Relaxed structures: I4/mmm TiAl3(001) on Fm-3m Cu(100)

4 cells of TiAl3(001) on 9 of Cu(100), with [010] along [011]; the film is strained by −0.8% and −0.8% in the plane and +0.3% along its normal. The learned potential PET-MAD placed the film on the substrate, for up to three pairs of terminations. DFT then relaxed up to 6 Å on each side of the interface, with the rest of the substrate held and the rest of the film rigid, and the same atoms of each slab alone.

The interface (36 Al, 63 Cu and 12 Ti atoms), relaxed in r2SCAN+rVV10:
111
Lattice="7.5718 0 0 0 7.5718 0 0 0 38.4" pbc="T T F"
Cu 0 2.523 7.571
Cu 2.524 2.523 7.571
Cu 5.048 2.523 7.571
Cu 0 5.047 7.571
Cu 2.524 5.047 7.571
Cu 5.048 5.047 7.571
Cu 0 7.57 7.571
Cu 2.524 7.57 7.571
Cu 5.048 7.57 7.571
Cu 1.261 1.261 9.289
Cu 3.785 1.261 9.289
Cu 6.309 1.261 9.289
Cu 1.261 3.784 9.289
Cu 3.785 3.784 9.289
Cu 6.309 3.784 9.289
Cu 1.261 6.308 9.289
Cu 3.785 6.308 9.289
Cu 6.309 6.308 9.289
Cu 0.001 0.001 11.067
Cu 2.525 0.001 11.067
Cu 5.048 0.001 11.067
Cu 0.001 2.525 11.067
Cu 2.525 2.525 11.067
Cu 5.048 2.525 11.067
Cu 0.001 5.049 11.067
Cu 2.525 5.049 11.067
Cu 5.048 5.049 11.067
Cu 1.262 1.262 12.821
Cu 3.786 1.262 12.821
Cu 6.31 1.262 12.821
Cu 1.262 3.786 12.821
Cu 3.786 3.786 12.821
Cu 6.31 3.786 12.821
Cu 1.262 6.31 12.821
Cu 3.786 6.31 12.821
Cu 6.31 6.31 12.821
Cu 0 0.008 14.606
Cu 2.501 0.024 14.588
Cu 5.072 0.023 14.588
Cu 0.001 2.524 14.615
Cu 2.516 2.524 14.606
Cu 5.057 2.524 14.606
Cu 0 5.039 14.606
Cu 2.5 5.024 14.588
Cu 5.072 5.023 14.588
Cu 3.786 6.309 16.208
Cu 3.788 1.285 16.349
Cu 3.786 3.762 16.35
Cu 1.239 6.31 16.349
Cu 6.333 6.308 16.35
Cu 1.248 1.278 16.416
Cu 6.328 1.276 16.417
Cu 1.247 3.77 16.416
Cu 6.326 3.769 16.417
Cu 2.567 5.094 18.024
Cu 5.002 5.09 18.026
Cu 2.571 7.527 18.023
Cu 5.004 7.525 18.024
Cu 0.002 0.003 18.239
Cu 2.524 2.524 18.238
Cu 5.054 2.521 18.239
Cu 7.571 5.045 18.238
Cu 0.003 2.524 18.264
Al 3.789 6.305 20.058
Ti 1.824 0.699 20.262
Ti 5.756 0.699 20.262
Ti 1.823 4.338 20.262
Ti 5.757 4.339 20.262
Al 3.79 2.519 20.403
Al 0.005 6.305 20.403
Al 0.004 2.518 20.623
Al 3.79 0.606 22.369
Al 3.79 4.432 22.369
Al 1.917 6.304 22.369
Al 5.662 6.305 22.369
Al 0.004 0.604 22.483
Al 1.919 2.519 22.483
Al 5.66 2.519 22.483
Al 0.004 4.434 22.483
Ti 3.789 6.305 24.537
Al 1.906 0.616 24.568
Al 5.673 0.616 24.568
Ti 0.004 2.519 24.575
Ti 3.789 2.519 24.564
Al 1.906 4.421 24.568
Al 5.673 4.421 24.568
Ti 0.004 6.305 24.564
Al 0.004 0.626 26.7
Al 3.79 0.626 26.7
Al 1.895 2.518 26.7
Al 5.681 2.518 26.7
Al 0.004 4.412 26.7
Al 3.79 4.412 26.7
Al 1.895 6.304 26.7
Al 5.681 6.304 26.7
Al 0.004 2.519 28.797
Al 3.79 2.519 28.797
Al 0.004 6.305 28.797
Al 3.79 6.305 28.797
Ti 1.898 0.625 28.851
Ti 5.684 0.625 28.851
Ti 1.898 4.411 28.851
Ti 5.684 4.411 28.851
Al 0.002 0.628 30.905
Al 3.788 0.628 30.905
Al 1.897 2.52 30.905
Al 5.683 2.52 30.905
Al 0.002 4.414 30.905
Al 3.788 4.414 30.905
Al 1.897 6.306 30.905
Al 5.683 6.306 30.905

The strained slab of I4/mmm TiAl3(001) alone (36 Al and 12 Ti atoms), relaxed in r2SCAN+rVV10:
48
Lattice="7.5718 0 0 0 7.5718 0 0 0 24" pbc="T T F"
Al 3.804 2.504 6.628
Al 7.566 2.53 6.627
Al 0.018 6.289 6.627
Al 3.78 6.316 6.627
Ti 1.883 0.636 6.743
Ti 5.701 0.611 6.743
Ti 1.915 4.398 6.743
Ti 5.669 4.423 6.743
Al 0.006 0.624 8.822
Al 3.792 0.624 8.819
Al 1.899 2.517 8.827
Al 5.685 2.517 8.829
Al 0.006 4.41 8.819
Al 3.792 4.41 8.822
Al 1.899 6.303 8.829
Al 5.685 6.303 8.827
Al 1.899 0.625 10.968
Al 5.686 0.623 10.968
Ti 0.006 2.517 11.004
Ti 3.793 2.517 11.004
Al 1.899 4.409 10.968
Al 5.685 4.411 10.968
Ti 0.007 6.303 11.004
Ti 3.792 6.303 11.004
Al 0.006 0.625 13.131
Al 3.792 0.625 13.131
Al 1.898 2.517 13.13
Al 5.684 2.517 13.13
Al 0.006 4.411 13.131
Al 3.792 4.411 13.131
Al 1.898 6.303 13.13
Al 5.684 6.303 13.13
Al 0.007 2.517 15.227
Al 3.792 2.517 15.227
Al 0.007 6.303 15.227
Al 3.792 6.303 15.227
Ti 1.901 0.623 15.281
Ti 5.687 0.623 15.281
Ti 1.901 4.409 15.281
Ti 5.687 4.409 15.281
Al 0.004 0.626 17.335
Al 3.79 0.626 17.335
Al 1.899 2.518 17.335
Al 5.685 2.518 17.335
Al 0.004 4.412 17.335
Al 3.79 4.412 17.335
Al 1.899 6.304 17.335
Al 5.685 6.304 17.335

The interface (36 Al, 63 Cu and 12 Ti atoms), relaxed in r2SCAN+rVV10:
111
Lattice="7.5718 0 0 0 7.5718 0 0 0 38.4" pbc="T T F"
Cu 0 2.523 7.541
Cu 2.524 2.523 7.541
Cu 5.048 2.523 7.541
Cu 0 5.047 7.541
Cu 2.524 5.047 7.541
Cu 5.048 5.047 7.541
Cu 0 7.57 7.541
Cu 2.524 7.57 7.541
Cu 5.048 7.57 7.541
Cu 1.261 1.261 9.259
Cu 3.785 1.261 9.259
Cu 6.309 1.261 9.259
Cu 1.261 3.784 9.259
Cu 3.785 3.784 9.259
Cu 6.309 3.784 9.259
Cu 1.261 6.308 9.259
Cu 3.785 6.308 9.259
Cu 6.309 6.308 9.259
Cu 0.001 0.001 11.037
Cu 2.525 0.001 11.037
Cu 5.048 0.001 11.037
Cu 0.001 2.525 11.037
Cu 2.525 2.525 11.037
Cu 5.048 2.525 11.037
Cu 0.001 5.049 11.037
Cu 2.525 5.049 11.037
Cu 5.048 5.049 11.037
Cu 1.262 1.262 12.79
Cu 3.786 1.262 12.79
Cu 6.31 1.262 12.79
Cu 1.262 3.786 12.79
Cu 3.786 3.786 12.79
Cu 6.31 3.786 12.79
Cu 1.262 6.31 12.79
Cu 3.786 6.31 12.79
Cu 6.31 6.31 12.79
Cu 0.016 0.017 14.549
Cu 5.032 0.015 14.549
Cu 0.016 5.032 14.55
Cu 5.032 5.031 14.55
Cu 2.524 0.011 14.576
Cu 0.011 2.525 14.575
Cu 2.523 2.524 14.564
Cu 5.036 2.523 14.575
Cu 2.524 5.036 14.575
Cu 6.31 1.24 16.292
Cu 6.309 3.806 16.291
Cu 1.241 6.311 16.292
Cu 3.807 6.307 16.291
Cu 6.311 6.311 16.258
Cu 1.285 1.289 16.378
Cu 3.762 1.284 16.376
Cu 1.287 3.764 16.379
Cu 3.76 3.759 16.379
Cu 7.571 0.002 18.086
Cu 5.116 2.518 18.085
Cu 7.5 2.53 18.085
Cu 5.053 5.047 18.08
Cu 2.525 5.118 18.088
Cu 7.566 5.057 18.079
Cu 2.525 7.502 18.081
Cu 5.052 7.562 18.083
Cu 2.522 2.519 18.403
Al 6.304 0.711 20.133
Al 6.311 4.309 20.125
Al 0.72 6.299 20.131
Al 4.323 6.295 20.128
Al 2.524 0.683 20.34
Al 0.696 2.507 20.34
Al 4.348 2.513 20.34
Al 2.518 4.339 20.339
Al 6.307 6.296 22.235
Ti 0.609 0.598 22.286
Ti 4.433 0.599 22.285
Al 6.307 2.511 22.333
Ti 0.609 4.422 22.286
Ti 4.433 4.422 22.286
Al 2.522 6.296 22.333
Al 2.521 2.511 22.432
Al 6.307 0.609 24.433
Al 6.308 4.412 24.433
Al 0.621 6.296 24.433
Al 4.423 6.296 24.433
Al 2.522 0.609 24.455
Al 0.621 2.51 24.455
Al 4.423 2.511 24.454
Al 2.521 4.411 24.455
Al 0.628 0.617 26.63
Al 4.414 0.617 26.63
Ti 2.522 2.51 26.568
Ti 6.308 2.51 26.568
Al 0.628 4.403 26.63
Al 4.414 4.403 26.63
Ti 2.522 6.296 26.568
Ti 6.308 6.296 26.568
Al 2.521 0.618 28.773
Al 6.306 0.618 28.773
Al 0.628 2.511 28.774
Al 4.414 2.511 28.774
Al 2.521 4.404 28.773
Al 6.306 4.404 28.773
Al 0.628 6.297 28.774
Al 4.414 6.297 28.774
Ti 0.627 0.615 30.831
Ti 4.413 0.615 30.831
Ti 0.627 4.401 30.831
Ti 4.413 4.401 30.831
Al 2.52 2.508 30.928
Al 6.306 2.508 30.928
Al 2.52 6.294 30.928
Al 6.306 6.294 30.928

The strained slab of I4/mmm TiAl3(001) alone (36 Al and 12 Ti atoms), relaxed in r2SCAN+rVV10:
48
Lattice="7.5718 0 0 0 7.5718 0 0 0 24" pbc="T T F"
Al 2.522 0.618 6.684
Al 6.308 0.618 6.684
Al 0.63 2.51 6.684
Al 4.416 2.51 6.684
Al 2.522 4.404 6.684
Al 6.308 4.404 6.684
Al 0.63 6.296 6.684
Al 4.416 6.296 6.684
Ti 0.629 0.618 8.692
Ti 4.415 0.618 8.692
Ti 0.629 4.404 8.692
Ti 4.415 4.404 8.692
Al 2.522 2.511 8.784
Al 6.308 2.511 8.784
Al 2.522 6.297 8.784
Al 6.308 6.297 8.784
Al 2.522 0.617 10.855
Al 6.308 0.617 10.855
Al 0.629 2.51 10.855
Al 4.415 2.51 10.855
Al 2.522 4.403 10.855
Al 6.308 4.403 10.855
Al 0.629 6.296 10.855
Al 4.415 6.296 10.855
Al 0.628 0.617 13.034
Al 4.414 0.617 13.034
Ti 2.522 2.51 12.972
Ti 6.308 2.51 12.972
Al 0.628 4.403 13.034
Al 4.414 4.403 13.034
Ti 2.522 6.296 12.972
Ti 6.308 6.296 12.972
Al 2.52 0.617 15.177
Al 6.306 0.617 15.177
Al 0.628 2.51 15.178
Al 4.414 2.51 15.178
Al 2.52 4.403 15.177
Al 6.306 4.403 15.177
Al 0.628 6.296 15.178
Al 4.414 6.296 15.178
Ti 0.627 0.615 17.235
Ti 4.412 0.615 17.235
Ti 0.627 4.4 17.235
Ti 4.412 4.4 17.235
Al 2.52 2.507 17.332
Al 6.306 2.507 17.332
Al 2.52 6.293 17.332
Al 6.306 6.293 17.332
